Relaxed structures from a DFT study of Ti on Co's site at the basal ⟨a⟩ edge dislocation in Co (P63/mmc)

They can include metastable forms and reference structures, such as a clean host or a free molecule. Learned potentials proposed many of the starting structures, and made any amorphous part.

The defect in the dipole's cell (Co743Ti, net moment 1230.6 μB), relaxed in RPBE with the first 500 atoms held:
744
Lattice="39.1538 0 0 0.0682 24.4975 2.1788 0 0 8.7151" pbc="T T T"
Co 9.427 5.296 0.511
Co 12.111 5.293 0.528
Co 4.012 5.225 0.642
Co 6.728 5.303 0.561
Co 14.832 5.261 0.603
Co 19.924 0.987 0.742
Co 38.115 0.956 0.746
Co 1.569 1.085 0.725
Co 17.309 1.12 0.718
Co 4.181 1.202 0.7
Co 14.694 1.227 0.691
Co 6.795 1.272 0.68
Co 9.428 1.291 0.673
Co 12.07 1.279 0.676
Co 25.227 4.828 0.71
Co 27.77 4.785 0.712
Co 30.311 4.782 0.713
Co 32.853 4.818 0.712
Co 22.678 4.904 0.705
Co 35.397 4.888 0.71
Co 20.113 5.01 0.694
Co 37.952 4.985 0.704
Co 1.378 5.101 0.686
Co 17.511 5.135 0.667
Co 27.724 0.73 0.791
Co 30.327 0.726 0.792
Co 25.126 0.775 0.777
Co 32.924 0.762 0.779
Co 35.516 0.841 0.763
Co 22.529 0.862 0.76
Co 5.88 9.446 0.857
Co 10.704 9.447 0.927
Co 8.297 9.457 0.914
Co 13.114 9.45 0.887
Co 8.098 3.301 1.234
Co 10.758 3.294 1.22
Co 2.815 3.167 1.345
Co 16.056 3.208 1.316
Co 5.452 3.277 1.287
Co 13.414 3.287 1.257
Co 29.032 2.748 1.447
Co 23.881 2.838 1.432
Co 26.457 2.773 1.443
Co 31.605 2.765 1.446
Co 34.178 2.823 1.438
Co 21.295 2.939 1.408
Co 36.756 2.914 1.421
Co 0.197 3.033 1.391
Co 18.688 3.068 1.37
Co 31.555 6.834 1.409
Co 34.058 6.886 1.416
Co 36.555 6.968 1.428
Co 39.034 7.077 1.449
Co 36.426 11.074 1.426
Co 36.335 15.195 1.408
Co 19.091 7.109 1.463
Co 2.326 7.209 1.496
Co 16.668 7.256 1.538
Co 38.873 11.199 1.466
Co 2.159 11.333 1.507
Co 38.774 15.333 1.453
Co 2.073 15.455 1.482
Co 4.541 15.55 1.504
Co 7.018 15.61 1.521
Co 9.498 15.634 1.53
Co 11.977 15.621 1.527
Co 14.454 15.571 1.511
Co 4.726 7.351 1.606
Co 4.603 11.448 1.552
Co 7.053 11.51 1.598
Co 9.497 11.519 1.625
Co 11.937 11.513 1.614
Co 14.385 11.471 1.573
Co 7.105 7.394 1.748
Co 14.284 7.38 1.679
Co 9.499 7.357 1.81
Co 11.901 7.366 1.789
Co 8.084 5.301 2.708
Co 10.768 5.293 2.689
Co 13.466 5.29 2.739
Co 2.685 5.163 2.847
Co 16.184 5.202 2.819
Co 5.364 5.279 2.782
Co 34.017 8.931 2.846
Co 36.408 13.135 2.837
Co 36.248 17.255 2.838
Co 23.828 0.813 2.948
Co 21.228 0.921 2.93
Co 36.815 0.895 2.934
Co 0.264 1.021 2.915
Co 2.875 1.147 2.892
Co 18.617 1.054 2.909
Co 5.487 1.244 2.867
Co 16.001 1.18 2.883
Co 8.109 1.286 2.854
Co 10.75 1.288 2.852
Co 13.384 1.26 2.861
Co 26.499 4.802 2.89
Co 29.041 4.779 2.891
Co 31.582 4.795 2.891
Co 34.124 4.849 2.89
Co 23.953 4.862 2.887
Co 36.673 4.933 2.886
Co 0.084 5.042 2.875
Co 21.398 4.954 2.88
Co 18.818 5.07 2.862
Co 36.488 9.019 2.867
Co 38.945 9.135 2.894
Co 2.234 9.27 2.934
Co 38.848 13.268 2.879
Co 2.138 13.397 2.919
Co 38.682 17.392 2.898
Co 2 17.507 2.923
Co 4.494 17.596 2.936
Co 14.507 17.618 2.94
Co 6.996 17.656 2.944
Co 9.501 17.681 2.947
Co 12.005 17.668 2.946
Co 1.774 21.559 2.94
Co 17.234 21.588 2.938
Co 4.356 21.657 2.92
Co 6.929 21.723 2.91
Co 12.077 21.736 2.91
Co 14.652 21.68 2.919
Co 9.502 21.751 2.907
Co 26.424 0.747 2.964
Co 29.026 0.724 2.973
Co 31.626 0.739 2.966
Co 34.22 0.796 2.95
Co 16.754 9.315 2.956
Co 4.665 9.403 2.997
Co 14.325 9.43 3.032
Co 4.591 13.5 2.958
Co 14.402 13.522 2.971
Co 7.047 13.562 2.987
Co 9.499 13.581 2.998
Co 11.949 13.57 2.994
Co 35.703 21.3 3.024
Co 38.328 21.434 2.974
Co 9.501 9.449 3.107
Co 7.091 9.462 3.068
Co 11.908 9.45 3.091
Co 6.774 3.299 3.437
Co 9.428 3.297 3.399
Co 12.088 3.293 3.412
Co 1.503 3.099 3.549
Co 17.375 3.14 3.523
Co 4.133 3.23 3.496
Co 14.736 3.26 3.465
Co 25.169 2.801 3.617
Co 27.744 2.755 3.625
Co 30.319 2.752 3.626
Co 32.892 2.789 3.622
Co 22.59 2.884 3.6
Co 35.466 2.864 3.609
Co 19.995 3.001 3.57
Co 38.051 2.971 3.586
Co 32.807 6.855 3.591
Co 35.308 6.923 3.6
Co 37.798 7.02 3.615
Co 1.109 7.141 3.646
Co 35.2 11.022 3.585
Co 37.65 11.134 3.625
Co 37.553 15.265 3.612
Co 0.845 15.397 3.647
Co 3.142 19.59 3.646
Co 15.861 19.616 3.647
Co 5.689 19.667 3.643
Co 8.231 19.712 3.642
Co 10.772 19.718 3.642
Co 13.314 19.685 3.644
Co 36.955 23.383 3.635
Co 0.411 23.512 3.613
Co 18.601 23.545 3.607
Co 3.012 23.633 3.595
Co 5.606 23.722 3.579
Co 13.402 23.739 3.573
Co 15.998 23.662 3.589
Co 8.2 23.768 3.565
Co 10.802 23.773 3.561
Co 17.873 7.18 3.671
Co 3.531 7.281 3.721
Co 0.939 11.266 3.665
Co 3.38 11.396 3.708
Co 15.61 11.429 3.727
Co 3.305 15.506 3.672
Co 5.779 15.585 3.692
Co 8.258 15.627 3.706
Co 10.738 15.632 3.709
Co 13.216 15.601 3.699
Co 37.147 19.369 3.677
Co 0.583 19.487 3.654
Co 31.726 23.219 3.678
Co 34.343 23.275 3.661
Co 15.473 7.331 3.782
Co 5.828 11.487 3.755
Co 8.277 11.519 3.794
Co 10.717 11.517 3.803
Co 13.16 11.499 3.775
Co 5.916 7.396 3.861
Co 13.095 7.382 3.925
Co 8.299 7.373 3.97
Co 10.701 7.354 3.988
Co 6.728 5.302 4.919
Co 9.427 5.296 4.868
Co 12.111 5.294 4.886
Co 14.694 1.227 5.049
Co 6.795 1.272 5.037
Co 9.428 1.291 5.031
Co 12.07 1.279 5.034
Co 1.378 5.101 5.043
Co 17.511 5.135 5.024
Co 4.011 5.226 4.999
Co 14.831 5.261 4.96
Co 35.254 8.971 5.035
Co 37.628 13.2 5.037
Co 27.724 0.73 5.149
Co 25.126 0.775 5.135
Co 32.924 0.762 5.137
Co 35.516 0.841 5.121
Co 22.529 0.862 5.118
Co 19.924 0.987 5.099
Co 38.115 0.956 5.104
Co 1.569 1.085 5.083
Co 17.309 1.12 5.075
Co 4.181 1.202 5.058
Co 25.227 4.828 5.067
Co 27.77 4.785 5.07
Co 30.311 4.782 5.07
Co 32.853 4.818 5.07
Co 22.678 4.904 5.063
Co 35.397 4.888 5.068
Co 20.113 5.01 5.052
Co 37.952 4.985 5.061
Co 37.719 9.074 5.058
Co 1.014 9.201 5.09
Co 3.45 9.34 5.14
Co 0.915 13.334 5.078
Co 3.363 13.453 5.117
Co 37.459 17.326 5.054
Co 0.76 17.452 5.092
Co 3.245 17.555 5.109
Co 5.744 17.63 5.119
Co 13.257 17.647 5.123
Co 8.248 17.673 5.125
Co 10.753 17.679 5.126
Co 0.477 21.499 5.134
Co 3.067 21.612 5.108
Co 15.941 21.639 5.106
Co 5.642 21.695 5.093
Co 8.215 21.742 5.087
Co 10.789 21.749 5.087
Co 13.364 21.713 5.092
Co 30.327 0.726 5.15
Co 5.88 9.446 5.214
Co 15.539 9.382 5.171
Co 13.114 9.45 5.245
Co 5.819 13.536 5.153
Co 8.274 13.576 5.174
Co 10.724 13.579 5.176
Co 13.175 13.552 5.164
Co 34.384 21.243 5.232
Co 37.018 21.367 5.176
Co 10.704 9.447 5.285
Co 8.297 9.457 5.272
Co 5.452 3.278 5.645
Co 8.099 3.301 5.591
Co 10.759 3.294 5.577
Co 13.414 3.287 5.615
Co 0.197 3.033 5.748
Co 18.688 3.068 5.727
Co 2.815 3.167 5.703
Co 16.056 3.208 5.674
Co 6.902 23.75 5.75
Co 9.5 23.775 5.739
Co 12.103 23.761 5.744
Co 29.031 2.748 5.805
Co 23.881 2.838 5.789
Co 26.457 2.773 5.801
Co 31.605 2.765 5.803
Co 34.178 2.823 5.795
Co 21.295 2.939 5.766
Co 36.756 2.914 5.778
Co 31.555 6.834 5.767
Co 34.058 6.886 5.774
Co 36.555 6.968 5.786
Co 19.091 7.109 5.82
Co 39.034 7.077 5.806
Co 36.426 11.074 5.784
Co 38.873 11.199 5.823
Co 36.335 15.195 5.766
Co 38.774 15.333 5.81
Co 2.073 15.455 5.839
Co 38.447 19.429 5.842
Co 1.865 19.542 5.828
Co 4.416 19.633 5.823
Co 6.96 19.694 5.821
Co 9.501 19.72 5.82
Co 12.043 19.706 5.822
Co 14.587 19.655 5.824
Co 33.036 23.24 5.85
Co 35.649 23.324 5.827
Co 38.261 23.447 5.803
Co 19.906 23.478 5.797
Co 1.712 23.575 5.783
Co 17.298 23.608 5.777
Co 4.309 23.683 5.766
Co 14.7 23.706 5.76
Co 2.326 7.209 5.854
Co 16.668 7.256 5.895
Co 2.159 11.333 5.865
Co 4.603 11.448 5.91
Co 14.385 11.471 5.93
Co 4.541 15.55 5.861
Co 7.018 15.61 5.879
Co 9.498 15.634 5.888
Co 11.977 15.621 5.884
Co 14.454 15.571 5.869
Co 35.831 19.305 5.878
Co 4.726 7.352 5.964
Co 14.284 7.38 6.036
Co 7.053 11.51 5.956
Co 9.497 11.519 5.982
Co 11.937 11.513 5.972
Co 7.105 7.393 6.106
Co 11.901 7.366 6.147
Co 9.498 7.357 6.167
Co 10.768 5.293 7.047
Co 5.364 5.28 7.14
Co 8.084 5.301 7.065
Co 13.467 5.29 7.097
Co 2.875 1.147 7.249
Co 5.487 1.244 7.225
Co 16.001 1.18 7.24
Co 8.109 1.286 7.211
Co 10.75 1.288 7.21
Co 13.385 1.26 7.218
Co 26.499 4.802 7.247
Co 29.041 4.779 7.249
Co 31.582 4.795 7.249
Co 34.124 4.849 7.248
Co 23.953 4.862 7.244
Co 36.673 4.933 7.244
Co 0.084 5.042 7.233
Co 21.398 4.954 7.237
Co 18.818 5.07 7.22
Co 2.685 5.163 7.205
Co 16.184 5.202 7.176
Co 34.017 8.931 7.204
Co 36.488 9.019 7.225
Co 36.408 13.135 7.194
Co 38.848 13.268 7.237
Co 36.248 17.255 7.195
Co 26.424 0.747 7.322
Co 29.026 0.724 7.33
Co 31.626 0.739 7.323
Co 23.828 0.813 7.305
Co 34.22 0.796 7.308
Co 21.228 0.921 7.288
Co 36.815 0.895 7.292
Co 0.264 1.021 7.273
Co 18.617 1.054 7.266
Co 38.945 9.135 7.252
Co 2.234 9.27 7.291
Co 16.754 9.314 7.314
Co 2.138 13.397 7.276
Co 4.591 13.5 7.315
Co 14.402 13.522 7.328
Co 7.047 13.562 7.345
Co 38.682 17.392 7.256
Co 2 17.507 7.28
Co 4.494 17.596 7.293
Co 14.507 17.618 7.297
Co 6.996 17.656 7.302
Co 9.501 17.681 7.305
Co 12.005 17.668 7.304
Co 38.328 21.434 7.332
Co 1.774 21.558 7.298
Co 17.234 21.588 7.296
Co 4.356 21.658 7.278
Co 6.929 21.723 7.268
Co 12.077 21.736 7.267
Co 14.652 21.68 7.276
Co 9.502 21.751 7.265
Co 4.665 9.403 7.354
Co 14.325 9.43 7.389
Co 7.091 9.461 7.426
Co 11.908 9.45 7.449
Co 9.499 13.581 7.356
Co 11.949 13.57 7.351
Co 35.703 21.3 7.382
Co 9.501 9.449 7.464
Co 6.773 3.299 7.794
Co 9.428 3.296 7.756
Co 12.088 3.293 7.769
Co 14.736 3.26 7.823
Co 19.995 3.001 7.927
Co 38.051 2.971 7.944
Co 1.503 3.099 7.906
Co 17.375 3.14 7.881
Co 4.133 3.23 7.853
Co 32.807 6.855 7.948
Co 35.2 11.022 7.943
Co 5.605 23.722 7.937
Co 13.402 23.739 7.93
Co 15.998 23.662 7.947
Co 8.2 23.768 7.922
Co 10.802 23.773 7.919
Co 25.169 2.801 7.975
Co 27.744 2.755 7.982
Co 30.319 2.752 7.983
Co 32.892 2.789 7.979
Co 22.59 2.884 7.958
Co 35.466 2.864 7.967
Co 35.308 6.923 7.958
Co 37.798 7.02 7.973
Co 1.109 7.141 8.003
Co 17.873 7.18 8.028
Co 37.65 11.134 7.982
Co 0.939 11.266 8.022
Co 37.553 15.265 7.969
Co 0.845 15.397 8.005
Co 3.305 15.506 8.03
Co 5.779 15.585 8.049
Co 37.147 19.368 8.035
Co 0.583 19.487 8.012
Co 3.142 19.59 8.003
Co 15.861 19.616 8.005
Co 5.689 19.667 8
Co 8.231 19.712 7.999
Co 10.772 19.718 8
Co 13.314 19.685 8.001
Co 31.726 23.219 8.035
Co 34.343 23.275 8.018
Co 36.955 23.383 7.993
Co 0.411 23.512 7.971
Co 18.601 23.545 7.965
Co 3.012 23.633 7.953
Co 3.531 7.281 8.078
Co 15.473 7.33 8.139
Co 3.38 11.396 8.066
Co 15.61 11.429 8.085
Co 5.828 11.487 8.112
Co 13.16 11.5 8.132
Co 8.258 15.627 8.063
Co 10.738 15.632 8.067
Co 13.216 15.601 8.056
Co 5.916 7.397 8.218
Co 8.276 11.519 8.152
Co 10.717 11.517 8.16
Co 8.298 7.372 8.327
Co 10.701 7.354 8.346
Co 13.095 7.382 8.282
Co 35.254 8.971 9.392
Co 37.719 9.074 9.416
Co 1.014 9.201 9.448
Co 37.628 13.2 9.395
Co 0.915 13.334 9.435
Co 37.459 17.326 9.411
Co 0.76 17.452 9.449
Co 5.642 21.695 9.45
Co 8.215 21.742 9.444
Co 10.789 21.749 9.444
Co 13.364 21.713 9.449
Co 3.45 9.34 9.498
Co 15.539 9.382 9.529
Co 3.363 13.453 9.475
Co 5.819 13.536 9.511
Co 8.274 13.576 9.531
Co 10.724 13.579 9.534
Co 13.175 13.551 9.521
Co 3.245 17.555 9.466
Co 5.744 17.63 9.477
Co 13.257 17.647 9.48
Co 8.248 17.673 9.482
Co 10.753 17.679 9.484
Co 37.018 21.367 9.533
Co 0.477 21.499 9.492
Co 3.066 21.612 9.465
Co 15.941 21.639 9.463
Co 34.384 21.243 9.589
Co 1.712 23.575 10.14
Co 17.298 23.608 10.134
Co 4.309 23.683 10.124
Co 6.902 23.75 10.108
Co 14.7 23.706 10.117
Co 9.5 23.776 10.097
Co 12.103 23.761 10.102
Co 35.831 19.305 10.236
Co 38.447 19.429 10.2
Co 1.865 19.542 10.185
Co 4.416 19.632 10.18
Co 6.96 19.694 10.178
Co 9.501 19.72 10.178
Co 12.043 19.706 10.179
Co 14.587 19.655 10.181
Co 33.036 23.24 10.207
Co 35.649 23.324 10.184
Co 38.261 23.447 10.16
Co 19.906 23.478 10.154
Co 26.547 6.838 1.41
Co 29.051 6.815 1.407
Co 24.045 6.896 1.417
Co 21.555 6.986 1.432
Co 26.615 10.921 1.36
Co 29.066 10.915 1.358
Co 31.517 10.927 1.362
Co 24.162 10.982 1.388
Co 33.972 10.979 1.388
Co 21.711 11.094 1.436
Co 21.802 15.216 1.412
Co 19.268 11.23 1.478
Co 16.831 11.37 1.524
Co 19.369 15.362 1.456
Co 16.92 15.484 1.488
Co 29.082 17.141 2.538
Co 31.48 17.117 2.578
Co 26.689 17.204 2.559
Co 26.648 12.939 2.738
Co 29.08 12.977 2.73
Co 31.518 12.98 2.745
Co 33.858 17.12 2.709
Co 24.285 17.198 2.703
Co 24.104 8.942 2.85
Co 26.581 8.883 2.833
Co 29.061 8.861 2.823
Co 31.54 8.878 2.83
Co 24.16 12.996 2.786
Co 33.965 13.028 2.789
Co 21.728 13.154 2.843
Co 21.896 17.275 2.839
Co 21.637 9.036 2.871
Co 19.188 9.166 2.905
Co 19.292 13.297 2.885
Co 16.852 13.428 2.931
Co 19.466 17.421 2.899
Co 16.997 17.535 2.926
Co 22.46 21.326 3.028
Co 19.834 21.464 2.974
Co 25.098 21.233 3.085
Co 27.762 21.217 3.13
Co 30.413 21.197 3.128
Co 33.064 21.207 3.082
Co 27.914 15.048 3.417
Co 30.298 15.044 3.429
Co 27.847 10.912 3.543
Co 30.293 10.916 3.537
Co 32.7 15.041 3.479
Ti 25.467 15.055 3.503
Co 27.799 6.823 3.587
Co 30.303 6.82 3.587
Co 22.798 6.938 3.602
Co 25.295 6.862 3.592
Co 20.318 7.044 3.623
Co 32.745 10.948 3.552
Co 22.929 11.028 3.598
Co 25.388 10.962 3.558
Co 20.486 11.159 3.634
Co 22.993 15.144 3.556
Co 35.123 15.126 3.555
Co 20.581 15.292 3.616
Co 21.212 23.41 3.631
Co 18.049 11.303 3.68
Co 18.144 15.427 3.653
Co 15.687 15.532 3.679
Co 34.491 19.245 3.731
Co 21.01 19.395 3.68
Co 18.42 19.517 3.657
Co 26.45 23.232 3.675
Co 29.092 23.211 3.683
Co 23.828 23.299 3.657
Co 26.391 19.243 3.806
Co 29.073 19.198 3.848
Co 31.766 19.195 3.81
Co 23.669 19.277 3.753
Co 27.849 17.102 4.722
Co 30.269 17.136 4.727
Co 32.663 17.099 4.812
Co 25.473 17.22 4.846
Co 27.832 13.003 4.904
Co 30.288 12.975 4.911
Co 32.736 12.998 4.945
Co 25.342 8.907 5.02
Co 27.82 8.866 5.006
Co 30.298 8.868 5.005
Co 32.778 8.9 5.016
Co 22.869 8.981 5.04
Co 25.401 12.955 4.989
Co 22.973 13.112 4.991
Co 35.187 13.075 4.992
Co 20.518 13.223 5.041
Co 23.107 17.167 4.952
Co 35.046 17.182 4.96
Co 20.412 9.101 5.066
Co 17.97 9.24 5.106
Co 18.077 13.367 5.087
Co 15.628 13.48 5.131
Co 20.693 17.355 5.054
Co 18.238 17.481 5.094
Co 15.754 17.58 5.113
Co 18.532 21.529 5.133
Co 23.778 21.275 5.237
Co 21.145 21.391 5.178
Co 26.432 21.223 5.295
Co 29.083 21.2 5.314
Co 31.742 21.197 5.287
Co 29.082 15.047 5.6
Co 31.487 15.038 5.628
Co 26.62 10.926 5.73
Co 29.065 10.922 5.713
Co 31.517 10.928 5.721
Co 33.972 10.98 5.746
Co 26.677 15.045 5.678
Co 24.226 15.101 5.745
Co 33.906 15.071 5.694
Co 26.546 6.839 5.768
Co 29.051 6.816 5.765
Co 24.046 6.897 5.776
Co 21.555 6.986 5.79
Co 24.154 10.98 5.758
Co 21.711 11.103 5.79
Co 19.268 11.231 5.836
Co 21.8 15.213 5.769
Co 19.369 15.363 5.816
Co 16.92 15.484 5.846
Co 19.711 19.458 5.845
Co 17.139 19.57 5.829
Co 25.137 23.258 5.848
Co 22.518 23.351 5.823
Co 16.831 11.371 5.882
Co 33.132 19.203 5.949
Co 22.33 19.32 5.879
Co 27.772 23.218 5.859
Co 30.41 23.209 5.859
Co 27.734 19.194 6.011
Co 30.42 19.199 6.01
Co 25.028 19.27 5.98
Co 29.074 17.145 6.89
Co 31.475 17.116 6.935
Co 26.675 17.115 6.958
Co 26.631 12.989 7.122
Co 29.07 12.978 7.083
Co 31.513 12.982 7.103
Co 33.964 13.029 7.146
Co 33.856 17.12 7.065
Co 24.295 17.167 7.078
Co 24.105 8.942 7.211
Co 26.579 8.884 7.193
Co 29.059 8.864 7.18
Co 31.539 8.879 7.187
Co 21.638 9.04 7.229
Co 24.177 13.042 7.164
Co 21.736 13.156 7.197
Co 19.296 13.299 7.243
Co 21.902 17.277 7.19
Co 19.188 9.167 7.262
Co 16.853 13.428 7.288
Co 19.469 17.42 7.257
Co 16.998 17.535 7.283
Co 19.835 21.463 7.332
Co 33.065 21.207 7.439
Co 22.459 21.324 7.381
Co 25.104 21.237 7.457
Co 27.753 21.2 7.485
Co 30.417 21.2 7.483
Co 27.883 15.049 7.798
Co 30.285 15.045 7.785
Co 32.695 15.042 7.835
Co 25.455 15.053 7.85
Co 27.798 6.823 7.944
Co 30.303 6.821 7.944
Co 25.295 6.861 7.949
Co 27.843 10.92 7.897
Co 30.291 10.918 7.893
Co 32.744 10.949 7.909
Co 25.388 10.964 7.917
Co 35.121 15.126 7.911
Co 23.021 15.151 7.916
Co 22.798 6.938 7.96
Co 20.318 7.045 7.98
Co 22.933 11.037 7.951
Co 20.488 11.161 7.992
Co 18.05 11.303 8.037
Co 20.59 15.291 7.974
Co 18.147 15.427 8.011
Co 15.688 15.532 8.037
Co 21.012 19.394 8.038
Co 18.421 19.517 8.014
Co 26.454 23.233 8.032
Co 29.089 23.208 8.038
Co 23.826 23.297 8.015
Co 21.212 23.41 7.989
Co 34.491 19.244 8.088
Co 23.66 19.278 8.103
Co 26.391 19.2 8.178
Co 29.083 19.205 8.195
Co 31.77 19.195 8.166
Co 27.881 17.15 9.087
Co 30.282 17.136 9.083
Co 25.482 17.092 9.193
Co 32.67 17.1 9.17
Co 25.406 13.025 9.33
Co 27.855 12.98 9.273
Co 30.293 12.976 9.267
Co 32.739 12.998 9.301
Co 35.188 13.075 9.349
Co 23.096 17.202 9.316
Co 35.049 17.182 9.318
Co 25.341 8.902 9.377
Co 27.822 8.866 9.363
Co 30.3 8.867 9.361
Co 32.779 8.9 9.373
Co 22.867 8.983 9.397
Co 20.41 9.1 9.422
Co 22.951 13.094 9.354
Co 20.514 13.225 9.399
Co 18.074 13.366 9.444
Co 20.69 17.353 9.411
Co 17.969 9.24 9.463
Co 15.627 13.48 9.488
Co 18.237 17.481 9.451
Co 15.754 17.58 9.47
Co 21.145 21.392 9.534
Co 18.531 21.529 9.49
Co 26.431 21.217 9.648
Co 31.743 21.197 9.645
Co 23.777 21.271 9.596
Co 29.094 21.212 9.666
Co 31.492 15.038 9.983
Co 24.225 15.094 10.032
Co 26.692 15.063 9.96
Co 29.091 15.051 9.959
Co 33.908 15.071 10.052
Co 22.333 19.33 10.248
Co 19.711 19.459 10.201
Co 17.138 19.57 10.187
Co 27.771 23.218 10.216
Co 30.412 23.212 10.218
Co 22.519 23.35 10.181
Co 25.138 23.258 10.202
Co 25.04 19.239 10.302
Co 33.13 19.203 10.309
Co 27.757 19.229 10.363
Co 30.424 19.201 10.37
